Relaxed structures: Fm-3m Mg2Si(110) on Pnma Ca3SiO(001)

2 cells of Mg2Si(110) on 1 of Ca3SiO(001), with [001] along [100]; the film is strained by +4.9% and +4.9% in the plane and −1.9% along its normal. The learned potential PET-MAD placed the film on the substrate, for up to three pairs of terminations. DFT then relaxed up to 6 Å on each side of the interface, with the rest of the substrate held and the rest of the film rigid, and the same atoms of each slab alone.

The interface (42 Ca, 40 Mg, 14 O and 34 Si atoms), relaxed in r2SCAN+rVV10:
130
Lattice="6.6321 0 0 0 9.3745 0 0 0 57.6" pbc="T T F"
Ca 1.152 0.004 6.996
Ca 1.152 4.689 6.995
Ca 3.467 7.03 8.065
Ca 3.38 2.344 8.245
O 3.128 4.707 8.191
O 3.129 9.352 8.192
Si 0.096 2.345 8.366
Si 0.126 7.03 8.431
Ca 5.114 4.732 9.651
Ca 5.112 9.329 9.652
Ca 1.83 4.803 10.082
Ca 1.83 9.254 10.083
Ca 6.631 2.343 11.382
Si 3.334 2.347 11.536
Si 3.387 7.031 11.539
O 0.003 0.012 11.555
O 0.004 4.675 11.555
Ca 6.562 7.031 11.686
Ca 4.93 0.155 13.141
Ca 4.93 4.532 13.141
Ca 1.614 0.155 13.229
Ca 1.614 4.532 13.229
Ca 3.313 7.031 14.63
O 3.316 0 14.848
Si 6.616 2.344 14.845
O 3.316 4.687 14.848
Si 0.016 7.031 14.851
Ca 3.319 2.344 15.065
Ca 5.019 4.842 16.467
Ca 5.019 9.219 16.467
Ca 1.702 4.842 16.555
Ca 1.702 9.219 16.555
Ca 0.003 2.344 17.956
O 0 0 18.174
Si 3.3 2.344 18.177
O 0 4.687 18.174
Si 3.333 7.031 18.171
Ca 6.629 7.031 18.391
Ca 4.93 0.155 19.793
Ca 4.93 4.532 19.793
Ca 1.614 0.155 19.881
Ca 1.614 4.532 19.881
Ca 3.313 7.031 21.282
O 3.316 0 21.5
Si 6.616 2.344 21.497
O 3.316 4.687 21.5
Si 0.016 7.031 21.503
Ca 3.319 2.344 21.717
Ca 5.019 4.842 23.119
Ca 5.019 9.219 23.119
Ca 1.702 4.842 23.207
Ca 1.702 9.219 23.207
Ca 0.061 2.344 24.644
Si 3.218 2.345 24.783
O 6.62 4.698 24.813
Si 3.288 7.032 24.784
O 6.62 9.366 24.813
Ca 0.001 7.032 24.977
Ca 4.751 0.111 26.247
Ca 4.751 4.579 26.247
Ca 1.445 0.062 26.732
Ca 1.445 4.629 26.732
O 3.38 0.012 27.935
O 3.38 4.679 27.935
Si 6.4 2.347 28.089
Ca 3.151 7.032 28.065
Si 6.43 7.035 28.073
Ca 3.103 2.346 28.239
Ca 5.146 4.707 29.46
Ca 5.145 9.364 29.46
Mg 0.781 7.039 30.626
Mg 0.735 2.351 30.667
Si 2.497 0.02 31.091
Si 2.497 4.69 31.09
Mg 3.673 2.355 31.635
Mg 3.678 7.042 31.599
Mg 0.885 0.011 33.202
Si 5.845 2.357 33.178
Mg 0.885 4.701 33.201
Si 5.844 7.044 33.16
Mg 4.21 0.006 33.351
Mg 4.21 4.706 33.351
Mg 0.83 2.357 35.439
Mg 0.826 7.044 35.435
Si 2.473 0.012 35.485
Mg 4.115 2.356 35.456
Si 2.473 4.701 35.484
Mg 4.115 7.044 35.457
Mg 0.808 0.014 37.655
Mg 4.146 0.013 37.656
Si 5.795 2.355 37.656
Mg 0.808 4.701 37.655
Mg 4.146 4.7 37.656
Si 5.795 7.042 37.656
Si 2.478 0.011 39.849
Mg 0.829 2.357 39.849
Mg 4.125 2.357 39.848
Si 2.478 4.698 39.849
Mg 0.829 7.044 39.849
Mg 4.125 7.044 39.848
Mg 0.808 0.014 42.042
Mg 4.146 0.013 42.043
Si 5.795 2.355 42.043
Mg 0.808 4.701 42.042
Mg 4.146 4.7 42.043
Si 5.795 7.042 42.043
Si 2.478 0.011 44.236
Mg 0.829 2.357 44.236
Mg 4.125 2.357 44.235
Si 2.478 4.698 44.236
Mg 0.829 7.044 44.236
Mg 4.125 7.044 44.235
Mg 0.808 0.014 46.428
Mg 4.146 0.013 46.429
Si 5.795 2.355 46.429
Mg 0.808 4.701 46.428
Mg 4.146 4.7 46.429
Si 5.795 7.042 46.429
Mg 0.812 2.357 48.626
Mg 4.14 2.356 48.625
Mg 0.812 7.044 48.626
Mg 4.14 7.043 48.625
Si 2.477 0.013 48.676
Si 2.477 4.7 48.676
Mg 0.615 0.013 50.661
Mg 4.327 0.011 50.664
Mg 0.615 4.7 50.661
Mg 4.327 4.698 50.664
Si 5.79 2.353 50.784
Si 5.79 7.04 50.784

The strained slab of Fm-3m Mg2Si(110) alone (40 Mg and 20 Si atoms), relaxed in r2SCAN+rVV10:
60
Lattice="6.6321 0 0 0 9.3745 0 0 0 33.6" pbc="T T F"
Si 2.456 0.013 6.977
Si 2.457 4.701 6.978
Mg 0.992 2.359 7.102
Mg 3.912 2.36 7.105
Mg 0.992 7.045 7.101
Mg 3.912 7.046 7.105
Mg 0.809 0.017 9.141
Mg 4.108 0.017 9.14
Si 5.773 2.36 9.088
Mg 0.809 4.704 9.141
Mg 4.108 4.704 9.139
Si 5.774 7.047 9.088
Mg 0.83 2.36 11.322
Mg 4.084 2.36 11.322
Mg 0.829 7.048 11.322
Mg 4.083 7.047 11.322
Si 2.459 0.015 11.352
Si 2.459 4.703 11.352
Mg 0.789 0.018 13.495
Mg 4.126 0.017 13.496
Si 5.775 2.359 13.496
Mg 0.789 4.705 13.495
Mg 4.126 4.705 13.496
Si 5.775 7.046 13.496
Si 2.459 0.015 15.689
Mg 0.81 2.361 15.689
Mg 4.105 2.361 15.688
Si 2.459 4.702 15.689
Mg 0.81 7.048 15.689
Mg 4.105 7.049 15.688
Mg 0.789 0.018 17.881
Mg 4.126 0.017 17.882
Si 5.775 2.359 17.882
Mg 0.789 4.705 17.881
Mg 4.126 4.705 17.882
Si 5.775 7.046 17.882
Si 2.459 0.015 20.076
Mg 0.81 2.361 20.076
Mg 4.105 2.361 20.075
Si 2.459 4.702 20.076
Mg 0.81 7.048 20.076
Mg 4.105 7.049 20.075
Mg 0.789 0.018 22.268
Mg 4.126 0.017 22.269
Si 5.775 2.359 22.269
Mg 0.789 4.705 22.268
Mg 4.126 4.705 22.269
Si 5.775 7.046 22.269
Si 2.457 0.017 24.515
Mg 0.792 2.361 24.465
Mg 4.12 2.36 24.464
Si 2.457 4.704 24.515
Mg 0.792 7.048 24.465
Mg 4.12 7.048 24.464
Mg 0.595 0.017 26.5
Mg 4.307 0.015 26.504
Mg 0.595 4.704 26.5
Mg 4.307 4.702 26.504
Si 5.77 2.357 26.623
Si 5.77 7.044 26.623

The interface (42 Ca, 40 Mg, 14 O and 34 Si atoms), relaxed in r2SCAN+rVV10:
130
Lattice="6.6321 0 0 0 9.3745 0 0 0 57.6" pbc="T T F"
Ca 5.509 0.002 6.972
Ca 5.507 4.69 6.97
Ca 3.151 7.032 8.018
Ca 3.257 2.344 8.21
O 3.513 4.712 8.161
O 3.512 9.352 8.163
Si 6.549 2.344 8.354
Si 6.537 7.031 8.412
Ca 1.56 4.731 9.684
Ca 1.562 9.33 9.686
Ca 4.836 4.816 10.026
Ca 4.836 9.242 10.026
Ca 0.013 2.344 11.368
O 6.618 0.011 11.548
Si 3.271 2.345 11.521
O 6.618 4.675 11.548
Si 3.259 7.034 11.531
Ca 0.081 7.031 11.679
Ca 4.93 0.155 13.132
Ca 4.93 4.532 13.132
Ca 1.614 0.155 13.22
Ca 1.614 4.532 13.22
Ca 3.313 7.031 14.621
O 3.316 0 14.839
Si 6.616 2.344 14.836
O 3.316 4.687 14.839
Si 0.016 7.031 14.842
Ca 3.319 2.344 15.057
Ca 1.702 4.842 16.546
Ca 5.019 4.842 16.458
Ca 1.702 9.219 16.546
Ca 5.019 9.219 16.458
Ca 0.003 2.344 17.947
O 0 0 18.165
Si 3.3 2.344 18.168
O 0 4.687 18.165
Si 3.333 7.031 18.162
Ca 6.629 7.031 18.383
Ca 4.93 0.155 19.784
Ca 4.93 4.532 19.784
Ca 1.614 0.155 19.872
Ca 1.614 4.532 19.872
Ca 3.313 7.031 21.273
O 3.316 0 21.491
Si 6.616 2.344 21.488
O 3.316 4.687 21.491
Si 0.016 7.031 21.494
Ca 3.319 2.344 21.709
Ca 5.019 4.842 23.11
Ca 5.019 9.219 23.11
Ca 1.702 4.842 23.198
Ca 1.702 9.219 23.198
Ca 6.563 2.345 24.628
Si 3.406 2.344 24.782
O 0.022 4.696 24.802
Si 3.379 7.032 24.797
O 0.021 9.368 24.801
Ca 6.626 7.032 24.977
Ca 1.837 0.13 26.295
Ca 1.839 4.56 26.294
Ca 5.131 0.061 26.672
Ca 5.132 4.631 26.673
O 3.239 0.016 27.948
O 3.239 4.676 27.948
Si 0.203 2.348 28.097
Si 0.183 7.035 28.077
Ca 3.479 7.033 28.083
Ca 3.545 2.345 28.277
Ca 1.463 4.706 29.473
Ca 1.462 9.366 29.474
Mg 5.831 7.038 30.64
Mg 5.883 2.351 30.693
Si 4.111 0.02 31.106
Si 4.111 4.688 31.106
Mg 2.925 7.041 31.607
Mg 2.934 2.354 31.653
Mg 5.722 0.01 33.219
Si 0.763 2.356 33.198
Mg 5.722 4.702 33.219
Si 0.764 7.043 33.178
Mg 2.399 0.004 33.367
Mg 2.399 4.707 33.368
Si 4.133 0.011 35.503
Mg 2.491 2.356 35.474
Mg 5.776 2.356 35.458
Si 4.133 4.701 35.503
Mg 2.491 7.043 35.476
Mg 5.78 7.043 35.454
Mg 2.459 0.013 37.673
Mg 5.796 0.012 37.674
Si 0.812 2.354 37.675
Mg 2.459 4.7 37.673
Mg 5.796 4.7 37.674
Si 0.812 7.041 37.675
Si 4.129 0.01 39.868
Mg 2.48 2.356 39.868
Mg 5.775 2.356 39.867
Si 4.129 4.698 39.868
Mg 2.48 7.043 39.868
Mg 5.775 7.044 39.867
Mg 2.459 0.013 42.06
Mg 5.796 0.012 42.061
Si 0.812 2.354 42.061
Mg 2.459 4.7 42.06
Mg 5.796 4.7 42.061
Si 0.812 7.041 42.061
Si 4.129 0.01 44.254
Mg 2.48 2.356 44.254
Mg 5.775 2.356 44.253
Si 4.129 4.698 44.254
Mg 2.48 7.043 44.254
Mg 5.775 7.044 44.253
Mg 2.459 0.013 46.447
Mg 5.796 0.012 46.448
Si 0.812 2.354 46.448
Mg 2.459 4.7 46.447
Mg 5.796 4.7 46.448
Si 0.812 7.041 46.448
Mg 2.462 2.356 48.644
Mg 5.79 2.356 48.643
Mg 2.462 7.043 48.644
Mg 5.79 7.043 48.643
Si 4.127 0.012 48.694
Si 4.127 4.699 48.694
Mg 2.265 0.012 50.679
Mg 5.977 0.01 50.683
Mg 2.265 4.699 50.679
Mg 5.977 4.697 50.683
Si 0.808 2.352 50.802
Si 0.808 7.039 50.802

The interface (42 Ca, 40 Mg, 14 O and 34 Si atoms), relaxed in r2SCAN+rVV10:
130
Lattice="6.6321 0 0 0 9.3745 0 0 0 57.6" pbc="T T F"
Ca 5.651 0.018 6.97
Ca 1.009 4.676 6.983
Ca 3.315 7.035 8.048
O 3.01 4.701 8.148
O 3.633 9.357 8.139
Ca 3.313 2.338 8.205
Si 0.01 2.345 8.369
Si 0.014 7.04 8.41
Ca 5.03 4.746 9.667
Ca 1.641 9.314 9.72
Ca 4.912 9.264 10.01
Ca 1.762 4.786 10.051
Ca 0.006 2.345 11.376
Si 3.304 2.343 11.516
Si 3.326 7.037 11.521
O 0.01 0.011 11.555
O 6.614 4.675 11.551
Ca 0.006 7.029 11.689
Ca 4.93 0.155 13.133
Ca 4.93 4.532 13.133
Ca 1.614 0.155 13.221
Ca 1.614 4.532 13.221
Ca 3.313 7.031 14.623
O 3.316 0 14.84
Si 6.616 2.344 14.837
O 3.316 4.687 14.84
Si 0.016 7.031 14.843
Ca 3.319 2.344 15.058
Ca 1.702 4.842 16.547
Ca 5.019 4.842 16.459
Ca 1.702 9.219 16.547
Ca 5.019 9.219 16.459
Ca 0.003 2.344 17.949
O 0 0 18.166
Si 3.3 2.344 18.169
O 0 4.687 18.166
Si 3.333 7.031 18.163
Ca 6.629 7.031 18.384
Ca 4.93 0.155 19.785
Ca 4.93 4.532 19.785
Ca 1.614 0.155 19.873
Ca 1.614 4.532 19.873
Ca 3.313 7.031 21.275
O 3.316 0 21.492
Si 6.616 2.344 21.489
O 3.316 4.687 21.492
Si 0.016 7.031 21.495
Ca 3.319 2.344 21.71
Ca 5.019 4.842 23.111
Ca 5.019 9.219 23.111
Ca 1.702 4.842 23.199
Ca 1.702 9.219 23.199
Ca 6.565 2.344 24.628
Si 3.409 2.346 24.783
O 0.024 4.696 24.803
Si 3.382 7.032 24.798
O 0.025 9.368 24.804
Ca 6.628 7.033 24.977
Ca 1.847 0.13 26.292
Ca 1.842 4.561 26.295
Ca 5.141 0.061 26.68
Ca 5.136 4.63 26.673
O 3.245 0.016 27.95
O 3.244 4.676 27.949
Si 0.21 2.348 28.099
Si 0.19 7.035 28.078
Ca 3.483 7.032 28.081
Ca 3.55 2.348 28.276
Ca 1.468 4.706 29.476
Ca 1.472 9.366 29.473
Mg 5.839 7.041 30.639
Mg 5.891 2.35 30.692
Si 4.121 0.021 31.108
Si 4.121 4.689 31.106
Mg 2.933 7.042 31.607
Mg 2.944 2.355 31.654
Mg 5.733 0.01 33.22
Si 0.773 2.357 33.199
Mg 5.732 4.702 33.219
Si 0.774 7.044 33.179
Mg 2.41 0.004 33.368
Mg 2.41 4.708 33.368
Si 4.144 0.011 35.504
Mg 2.503 2.357 35.475
Mg 5.787 2.357 35.458
Si 4.144 4.702 35.504
Mg 2.503 7.044 35.477
Mg 5.791 7.044 35.454
Mg 2.47 0.014 37.674
Mg 5.806 0.013 37.675
Si 0.823 2.355 37.675
Mg 2.47 4.701 37.674
Mg 5.806 4.7 37.675
Si 0.823 7.042 37.675
Si 4.139 0.011 39.868
Mg 2.49 2.357 39.868
Mg 5.785 2.357 39.868
Si 4.139 4.698 39.868
Mg 2.49 7.044 39.868
Mg 5.785 7.044 39.868
Mg 2.47 0.014 42.061
Mg 5.806 0.013 42.062
Si 0.823 2.355 42.062
Mg 2.47 4.701 42.061
Mg 5.806 4.7 42.062
Si 0.823 7.042 42.062
Si 4.139 0.011 44.255
Mg 2.49 2.357 44.255
Mg 5.785 2.357 44.254
Si 4.139 4.698 44.255
Mg 2.49 7.044 44.255
Mg 5.785 7.044 44.254
Mg 2.47 0.014 46.448
Mg 5.806 0.013 46.448
Si 0.823 2.355 46.449
Mg 2.47 4.701 46.448
Mg 5.806 4.7 46.448
Si 0.823 7.042 46.449
Mg 2.473 2.357 48.645
Mg 5.801 2.356 48.644
Mg 2.473 7.044 48.645
Mg 5.801 7.044 48.644
Si 4.138 0.013 48.695
Si 4.138 4.7 48.695
Mg 2.276 0.013 50.68
Mg 5.987 0.011 50.683
Mg 2.276 4.7 50.68
Mg 5.987 4.698 50.683
Si 0.819 2.353 50.803
Si 0.819 7.04 50.803
